Relaxed structures: P63/mmc AuSn(0001) on F-43m BeS(110)

8 cells of AuSn(0001) on 8 of BeS(110), with [1-540] along [3-3-2]; the film is strained by +4.2% and −1.3% in the plane and −0.8% along its normal. The learned potential PET-MAD placed the film on the substrate, for up to three pairs of terminations. DFT then relaxed up to 6 Å on each side of the interface, with the rest of the substrate held and the rest of the film rigid, and the same atoms of each slab alone.

The strained slab of P63/mmc AuSn(0001) alone (40 Au and 40 Sn atoms), relaxed in r2SCAN+rVV10:
80
Lattice="-10.3196 -4.8647 0 6.8798 -9.7294 0 0 0 25.6" pbc="T T F"
Sn -3.915 -10.854 7.202
Sn 0.371 -12.188 7.265
Sn 3.118 -8.985 7.328
Sn -1.272 -7.808 7.277
Sn -5.494 -6.644 7.287
Sn -9.82 -5.285 7.25
Sn 1.976 -4.841 7.345
Sn -2.216 -3.672 7.29
Au 2.858 -11.569 8.111
Au -1.43 -10.378 8.136
Au -5.801 -9.188 8.153
Au 5.596 -8.354 8.213
Au 1.186 -7.279 8.229
Au -7.327 -4.861 8.181
Au 0.229 -2.945 8.18
Au -3.068 -6.042 8.292
Au -2.218 -12.78 9.383
Au 0.992 -9.853 9.376
Au -3.331 -8.664 9.378
Au -7.612 -7.397 9.383
Au 3.679 -6.701 9.388
Au -0.548 -5.396 9.381
Au -4.876 -4.206 9.383
Au -1.643 -1.197 9.376
Sn -4.067 -11.026 10.723
Sn -0.941 -7.955 10.71
Sn -5.225 -6.746 10.725
Sn -9.542 -5.545 10.716
Sn -2.342 -3.662 10.734
Sn 0.248 -12.204 10.768
Sn 3.339 -9.183 10.768
Sn 1.962 -4.905 10.776
Au -2.205 -12.761 12.174
Au 0.805 -9.72 12.174
Au -3.495 -8.504 12.174
Au -7.795 -7.288 12.174
Au 3.815 -6.68 12.174
Au -0.485 -5.463 12.174
Au -4.785 -4.247 12.174
Au -1.775 -1.207 12.174
Sn 2.635 -11.505 13.559
Sn -1.665 -10.289 13.559
Sn -5.965 -9.072 13.559
Sn 5.645 -8.464 13.559
Sn 1.345 -7.248 13.559
Sn -2.955 -6.032 13.559
Sn -7.255 -4.816 13.559
Sn 0.055 -2.992 13.559
Au -2.195 -12.765 14.952
Au 0.815 -9.725 14.952
Au -3.485 -8.509 14.952
Au -7.785 -7.293 14.952
Au 3.825 -6.684 14.952
Au -0.475 -5.468 14.952
Au -4.775 -4.252 14.952
Au -1.765 -1.212 14.952
Sn 0.274 -12.197 16.368
Sn -4.026 -10.981 16.368
Sn 3.284 -9.157 16.368
Sn -1.016 -7.941 16.368
Sn -5.316 -6.725 16.368
Sn -9.615 -5.508 16.368
Sn 1.994 -4.9 16.368
Sn -2.306 -3.684 16.368
Au -2.205 -12.755 17.801
Au 0.805 -9.714 17.801
Au -3.495 -8.498 17.801
Au -7.795 -7.282 17.801
Au 3.815 -6.674 17.801
Au -0.485 -5.458 17.801
Au -4.785 -4.242 17.801
Au -1.775 -1.201 17.801
Sn 2.63 -11.492 18.921
Sn -1.67 -10.276 18.921
Sn -5.97 -9.06 18.921
Sn 5.64 -8.452 18.921
Sn 1.34 -7.236 18.921
Sn -2.96 -6.019 18.921
Sn -7.26 -4.803 18.921
Sn 0.05 -2.979 18.921

The interface (40 Au, 88 Be, 88 S and 40 Sn atoms), relaxed in r2SCAN+rVV10:
256
Lattice="-10.3196 -4.8647 0 6.8798 -9.7294 0 0 0 46.08" pbc="T T F"
S -5.162 -11.004 7.052
S -1.722 -11.004 7.052
S 1.717 -11.004 7.052
S -8.602 -6.139 7.052
S -5.162 -6.139 7.052
S -1.722 -6.139 7.052
S 1.717 -6.139 7.052
S -1.722 -1.275 7.052
Be -3.442 -10.069 7.544
Be -0.002 -10.069 7.544
Be 3.438 -10.069 7.544
Be -6.882 -5.204 7.544
Be -3.442 -5.204 7.544
Be -0.002 -5.204 7.544
Be 3.438 -5.204 7.544
Be -0.002 -0.339 7.544
Be -5.158 -12.16 8.802
Be -1.718 -12.16 8.802
Be -8.597 -7.295 8.802
Be -5.158 -7.295 8.802
Be -1.718 -7.295 8.802
Be 1.722 -7.295 8.802
Be -5.158 -2.43 8.802
Be -1.718 -2.43 8.802
S -3.438 -13.374 8.86
S -6.878 -8.509 8.86
S -3.438 -8.509 8.86
S 0.002 -8.509 8.86
S 3.442 -8.509 8.86
S -6.878 -3.645 8.86
S -3.438 -3.645 8.86
S 0.002 -3.645 8.86
S -5.159 -10.953 10.558
S -1.719 -10.953 10.558
S 1.72 -10.953 10.558
Be -3.439 -9.733 10.589
Be 0.001 -9.733 10.589
Be 3.441 -9.733 10.589
S -8.599 -6.088 10.558
S -5.159 -6.088 10.558
S -1.72 -6.088 10.558
S 1.72 -6.088 10.558
Be -6.879 -4.868 10.589
Be -3.439 -4.868 10.589
Be 0.001 -4.868 10.589
Be 3.441 -4.868 10.589
S -1.719 -1.223 10.558
Be 0.001 -0.004 10.589
S -3.44 -13.378 12.282
Be -1.72 -12.162 12.282
S -6.88 -8.513 12.282
S -3.44 -8.513 12.282
S 0 -8.513 12.282
S 3.44 -8.513 12.282
Be -5.16 -7.297 12.282
Be -1.72 -7.297 12.282
Be 1.72 -7.297 12.282
Be 5.16 -7.297 12.282
S -6.88 -3.648 12.282
S -3.44 -3.648 12.282
S 0 -3.648 12.282
Be -5.16 -2.432 12.282
Be -1.72 -2.432 12.282
Be 1.72 -2.432 12.282
S -5.16 -10.946 14.002
S -1.72 -10.946 14.002
S 1.72 -10.946 14.002
Be -3.44 -9.729 14.002
Be 0 -9.729 14.002
Be 3.44 -9.729 14.002
S -8.6 -6.081 14.002
S -5.16 -6.081 14.002
S -1.72 -6.081 14.002
S 1.72 -6.081 14.002
Be -6.88 -4.865 14.002
Be -3.44 -4.865 14.002
Be 0 -4.865 14.002
Be 3.44 -4.865 14.002
S -1.72 -1.216 14.002
Be 0 0 14.002
S -3.44 -13.378 15.722
Be -1.72 -12.162 15.722
S -6.88 -8.513 15.722
S -3.44 -8.513 15.722
S 0 -8.513 15.722
S 3.44 -8.513 15.722
Be -5.16 -7.297 15.722
Be -1.72 -7.297 15.722
Be 1.72 -7.297 15.722
Be 5.16 -7.297 15.722
S -6.88 -3.648 15.722
S -3.44 -3.648 15.722
S 0 -3.648 15.722
Be -5.16 -2.432 15.722
Be -1.72 -2.432 15.722
Be 1.72 -2.432 15.722
S -5.16 -10.946 17.442
S -1.72 -10.946 17.442
S 1.72 -10.946 17.442
Be -3.44 -9.729 17.442
Be 0 -9.729 17.442
Be 3.44 -9.729 17.442
S -8.6 -6.081 17.442
S -5.16 -6.081 17.442
S -1.72 -6.081 17.442
S 1.72 -6.081 17.442
Be -6.88 -4.865 17.442
Be -3.44 -4.865 17.442
Be 0 -4.865 17.442
Be 3.44 -4.865 17.442
S -1.72 -1.216 17.442
Be 0 0 17.442
S -3.44 -13.378 19.161
Be -1.72 -12.162 19.161
S -6.88 -8.513 19.161
S -3.44 -8.513 19.161
S 0 -8.513 19.161
S 3.44 -8.513 19.161
Be -5.16 -7.297 19.161
Be -1.72 -7.297 19.161
Be 1.72 -7.297 19.161
Be 5.16 -7.297 19.161
S -6.88 -3.648 19.161
S -3.44 -3.648 19.161
S 0 -3.648 19.161
Be -5.16 -2.432 19.161
Be -1.72 -2.432 19.161
Be 1.72 -2.432 19.161
Be -6.882 -4.871 20.847
Be 3.428 -4.883 20.849
S -5.157 -10.947 20.896
S -1.717 -10.935 20.885
S 1.726 -10.934 20.854
Be -3.436 -9.72 20.892
Be 0.003 -9.71 20.897
Be 3.449 -9.732 20.861
Be 6.878 -9.726 20.863
S -8.61 -6.085 20.878
S -5.162 -6.085 20.86
S -1.717 -6.095 20.877
S 1.714 -6.092 20.872
Be -3.428 -4.88 20.872
Be -0.008 -4.875 20.886
S -1.712 -1.228 20.901
S -3.427 -13.324 22.605
Be -1.704 -12.109 22.632
S -6.894 -8.51 22.558
S -3.439 -8.515 22.614
S -0.003 -8.515 22.636
S 3.454 -8.486 22.591
Be -5.15 -7.307 22.583
Be -1.737 -7.277 22.643
Be 1.694 -7.297 22.619
S -3.439 -3.669 22.593
S -0.004 -3.688 22.646
S -6.882 -3.609 22.557
Be -1.712 -2.501 22.615
Be 1.692 -2.472 22.592
Be -5.118 -2.437 22.556
Be -5.16 -12.133 22.651
Be -6.882 -5.16 23.837
Be 3.443 -10.001 23.935
Be 3.382 -5.126 23.939
Be 0.027 -0.254 23.924
Be -3.526 -4.981 24.219
S 1.795 -11.059 24.27
Be 0.135 -9.839 24.261
S -5.225 -6.154 24.286
S 1.735 -6.175 24.35
S -8.593 -6.124 24.31
S -1.806 -6.104 24.343
Be -0.022 -5.072 24.251
S -5.156 -10.871 24.397
S -1.687 -10.912 24.364
Be -3.394 -9.67 24.356
S -1.688 -1.217 24.355
Sn -3.054 -8.127 26.592
Sn 0.856 -9.096 26.653
Sn -4.14 -3.813 26.689
Sn -1.63 -12.135 26.839
Sn -0.012 -4.775 26.83
Sn -7.275 -6.782 26.965
Sn 4.345 -6.316 27.038
Sn 5.523 -10.348 27.115
Au 0.889 -11.699 27.817
Au 3.364 -8.767 27.756
Au -0.731 -7.277 27.923
Au -4.692 -6.283 27.915
Au -9.099 -4.922 27.886
Au 2.526 -4.42 27.917
Au -3.499 -10.54 28.02
Au -1.84 -3.126 28.04
Sn -1.038 -9.841 29.289
Sn 1.768 -6.879 29.294
Sn -6.569 -4.405 29.325
Sn 3.136 -11.137 29.392
Sn -5.294 -8.68 29.368
Sn -2.402 -5.568 29.377
Sn 0.671 -2.656 29.396
Sn -4.083 -12.94 29.56
Au 0.652 -11.667 30.729
Au 3.693 -8.592 30.655
Au -9.138 -5.011 30.721
Au 2.474 -4.412 30.738
Au -3.561 -10.427 30.795
Au -0.611 -7.411 30.771
Au -4.914 -6.185 30.761
Au -1.882 -3.133 30.813
Sn -1.795 -12.22 32.14
Sn 1.215 -9.18 32.14
Sn -3.084 -7.964 32.14
Sn -7.384 -6.747 32.14
Sn 4.225 -6.139 32.14
Sn -0.075 -4.923 32.14
Sn -4.375 -3.707 32.14
Sn -1.365 -0.667 32.14
Au 0.676 -11.652 33.527
Au -3.624 -10.436 33.527
Au 3.686 -8.612 33.527
Au -0.614 -7.396 33.527
Au -4.914 -6.179 33.527
Au -9.214 -4.963 33.527
Au 2.396 -4.355 33.527
Au -1.904 -3.139 33.527
Sn -4.166 -12.913 34.966
Sn 3.143 -11.089 34.966
Sn -1.156 -9.873 34.966
Sn -5.456 -8.656 34.966
Sn 1.854 -6.832 34.966
Sn -2.446 -5.616 34.966
Sn -6.746 -4.4 34.966
Sn 0.564 -2.576 34.966
Au 0.662 -11.645 36.294
Au -3.638 -10.429 36.294
Au 3.672 -8.604 36.294
Au -0.628 -7.388 36.294
Au -4.928 -6.172 36.294
Au -9.228 -4.956 36.294
Au 2.382 -4.348 36.294
Au -1.918 -3.132 36.294
Sn -1.789 -12.211 37.939
Sn 1.221 -9.171 37.939
Sn -3.079 -7.955 37.939
Sn -7.379 -6.739 37.939
Sn 4.231 -6.131 37.939
Sn -0.069 -4.914 37.939
Sn -4.369 -3.698 37.939
Sn -1.359 -0.658 37.939
Au 0.694 -11.652 39.064
Au -3.606 -10.436 39.064
Au 3.704 -8.611 39.064
Au -0.596 -7.395 39.064
Au -4.896 -6.179 39.064
Au -9.196 -4.963 39.064
Au 2.414 -4.355 39.064
Au -1.886 -3.139 39.064

The strained slab of P63/mmc AuSn(0001) alone (40 Au and 40 Sn atoms), relaxed in r2SCAN+rVV10:
80
Lattice="-10.3196 -4.8647 0 6.8798 -9.7294 0 0 0 25.6" pbc="T T F"
Sn -1.697 -12.184 6.68
Sn -5.998 -10.97 6.681
Sn 1.312 -9.145 6.681
Sn -2.987 -7.928 6.68
Sn -7.288 -6.712 6.68
Sn 0.023 -4.888 6.681
Sn -4.277 -3.67 6.681
Sn -1.267 -0.63 6.681
Au 0.79 -11.628 7.802
Au -3.51 -10.411 7.802
Au 3.8 -8.588 7.803
Au -0.499 -7.371 7.802
Au -4.799 -6.154 7.802
Au -9.098 -4.938 7.802
Au 2.511 -4.331 7.802
Au -1.788 -3.114 7.802
Sn -4.048 -12.914 9.206
Sn 3.262 -11.089 9.206
Sn -1.038 -9.873 9.206
Sn -5.338 -8.656 9.206
Sn 1.972 -6.833 9.206
Sn -2.328 -5.616 9.206
Sn -6.628 -4.4 9.206
Sn 0.683 -2.576 9.206
Au 0.755 -11.67 10.644
Au -3.545 -10.454 10.644
Au 3.765 -8.63 10.644
Au -0.535 -7.414 10.644
Au -4.835 -6.198 10.644
Au -9.135 -4.981 10.644
Au 2.475 -4.374 10.644
Au -1.825 -3.157 10.644
Sn -1.719 -12.231 12.019
Sn 1.291 -9.19 12.019
Sn -3.009 -7.974 12.019
Sn -7.309 -6.758 12.019
Sn 4.301 -6.15 12.019
Sn 0.001 -4.934 12.019
Sn -4.299 -3.718 12.019
Sn -1.289 -0.677 12.019
Au 0.752 -11.663 13.406
Au -3.548 -10.447 13.406
Au 3.762 -8.622 13.406
Au -0.538 -7.406 13.406
Au -4.838 -6.19 13.406
Au -9.138 -4.974 13.406
Au 2.471 -4.366 13.406
Au -1.828 -3.15 13.406
Sn -4.091 -12.924 14.845
Sn 3.219 -11.099 14.845
Sn -1.081 -9.883 14.845
Sn -5.381 -8.667 14.845
Sn 1.929 -6.843 14.845
Sn -2.371 -5.627 14.845
Sn -6.67 -4.41 14.845
Sn 0.639 -2.586 14.845
Au 0.737 -11.655 16.173
Au -3.562 -10.439 16.173
Au 3.747 -8.615 16.173
Au -0.552 -7.399 16.173
Au -4.852 -6.183 16.173
Au -9.152 -4.966 16.173
Au 2.457 -4.358 16.173
Au -1.842 -3.142 16.173
Sn -1.713 -12.222 17.818
Sn 1.297 -9.181 17.818
Sn -3.003 -7.965 17.818
Sn -7.303 -6.749 17.818
Sn 4.306 -6.141 17.818
Sn 0.007 -4.925 17.818
Sn -4.293 -3.709 17.818
Sn -1.283 -0.668 17.818
Au 0.769 -11.662 18.943
Au -3.53 -10.446 18.943
Au 3.779 -8.622 18.943
Au -0.52 -7.406 18.943
Au -4.82 -6.19 18.943
Au -9.12 -4.973 18.943
Au 2.49 -4.365 18.943
Au -1.81 -3.149 18.943
